Relaxed structures: Ca2TiIr3

In Ca2TiIr3, one Ti atom in 6 was replaced by Sc, Mn or Ta. All runs used one cell of 36 atoms, in which the atoms and the lattice relaxed.

Ca2TiIr3 (P63/mmc), relaxed in PBEsol:
{"group": "P6_3/mmc", "cell": {"a": 5.551, "c": 7.965}, "sites": [["Ca", "4f", "1/3", "2/3", 0.5687], ["Ir", "6h", 0.1716, 0.3431, 0.25], ["Ti", "2a", 0, 0, 0]]}

Sc substituting for Ti in Ca2TiIr3 (P63/mmc), 1 in 6, relaxed in PBEsol:
{"group": "R-3", "cell": {"a": 9.619, "c": 24.064}, "sites": [["Ca", "18f", 0.0002, 0.6664, 0.8102], ["Ca", "18f", 0.0002, 0.3342, 0.9771], ["Ir", "18f", 0.0001, 0.173, 0.0866], ["Ir", "18f", 0.0007, 0.1719, 0.4168], ["Ir", "18f", 0.0008, 0.8286, 0.2507], ["Sc", "3a", 0, 0, 0], ["Ti", "3b", 0, 0, 0.5], ["Ti", "6c", 0, 0, 0.1685], ["Ti", "6c", 0, 0, 0.3338]]}

Sc substituting for Ti in Ca2TiIr3 (P63/mmc), 1 in 6, relaxed in r2SCAN:
{"group": "R-3", "cell": {"a": 9.72, "c": 24.056}, "sites": [["Ca", "18f", 0.0003, 0.3344, 0.9772], ["Ca", "18f", 0.0003, 0.6673, 0.1436], ["Ir", "18f", 0.0002, 0.1736, 0.0866], ["Ir", "18f", 0.0007, 0.1721, 0.4168], ["Ir", "18f", 0.0009, 0.8285, 0.2507], ["Sc", "3a", 0, 0, 0], ["Ti", "3b", 0, 0, 0.5], ["Ti", "6c", 0, 0, 0.1684], ["Ti", "6c", 0, 0, 0.3339]]}

Mn substituting for Ti in Ca2TiIr3 (P63/mmc), 1 in 6, spin-polarized, relaxed in PBEsol:
{"group": "R-3", "cell": {"a": 9.558, "c": 24.044}, "sites": [["Ca", "18f", 0, 0.3322, 0.1434], ["Ca", "18f", 0.0002, 0.6706, 0.9773], ["Ir", "18f", 0.0003, 0.1694, 0.9171], ["Ir", "18f", 0.0004, 0.1726, 0.2501], ["Ir", "18f", 0.0007, 0.8279, 0.4168], ["Mn", "3a", 0, 0, 0], ["Ti", "3b", 0, 0, 0.5], ["Ti", "6c", 0, 0, 0.1672], ["Ti", "6c", 0, 0, 0.3339]]}

Mn substituting for Ti in Ca2TiIr3 (P63/mmc), 1 in 6, spin-polarized, relaxed in r2SCAN (doubtful):
{"group": "R-3", "cell": {"a": 9.659, "c": 24.113}, "sites": [["Ca", "18f", 0.0003, 0.329, 0.9774], ["Ca", "18f", 0.0005, 0.669, 0.1434], ["Ir", "18f", 0.0004, 0.8308, 0.9153], ["Ir", "18f", 0.002, 0.8278, 0.2505], ["Ir", "18f", 0.0023, 0.174, 0.4169], ["Mn", "3a", 0, 0, 0], ["Ti", "3b", 0, 0, 0.5], ["Ti", "6c", 0, 0, 0.169], ["Ti", "6c", 0, 0, 0.3342]]}

Ta substituting for Ti in Ca2TiIr3 (P63/mmc), 1 in 6, relaxed in PBEsol:
{"group": "R-3", "cell": {"a": 9.632, "c": 23.93}, "sites": [["Ca", "18f", 0, 0.6648, 0.0229], ["Ca", "18f", 0.0002, 0.6672, 0.477], ["Ir", "18f", 0.0001, 0.8264, 0.9165], ["Ir", "18f", 0.0007, 0.8294, 0.5833], ["Ir", "18f", 0.0007, 0.1714, 0.7501], ["Ta", "3a", 0, 0, 0], ["Ti", "3b", 0, 0, 0.5], ["Ti", "6c", 0, 0, 0.1664], ["Ti", "6c", 0, 0, 0.3333]]}

Ta substituting for Ti in Ca2TiIr3 (P63/mmc), 1 in 6, relaxed in r2SCAN:
{"group": "R-3", "cell": {"a": 9.735, "c": 23.903}, "sites": [["Ca", "18f", 0.0001, 0.3354, 0.0228], ["Ca", "18f", 0.0003, 0.334, 0.1438], ["Ir", "18f", 0, 0.1738, 0.9167], ["Ir", "18f", 0.0011, 0.1716, 0.5833], ["Ir", "18f", 0.0011, 0.8295, 0.7501], ["Ta", "3a", 0, 0, 0], ["Ti", "3b", 0, 0, 0.5], ["Ti", "6c", 0, 0, 0.1663], ["Ti", "6c", 0, 0, 0.3333]]}
